Relaxed surfaces of TbFeSi (P4/nmm)

Miller indices refer to the conventional cell with roughly a = 3.9 Å, c = 6.5 Å. A slab's termination, or an adsorbate's site, needn't be the most stable one. Unless it was free, the lattice is the bulk crystal's, which may come from another functional.

A (001) slab (4 Fe, 4 Si and 4 Tb atoms), relaxed in PBEsol:
12
Lattice="3.9868 0 0 0 3.9868 0 0 0 25.9738" pbc="T T F"
Tb 0 1.993 7.752
Si 1.993 0 8.592
Fe 0 0 9.734
Fe 1.993 1.993 9.734
Si 0 1.993 10.891
Tb 1.993 0 11.808
Tb 0 1.993 14.166
Si 1.993 0 15.083
Fe 0 0 16.24
Fe 1.993 1.993 16.24
Si 0 1.993 17.382
Tb 1.993 0 18.221
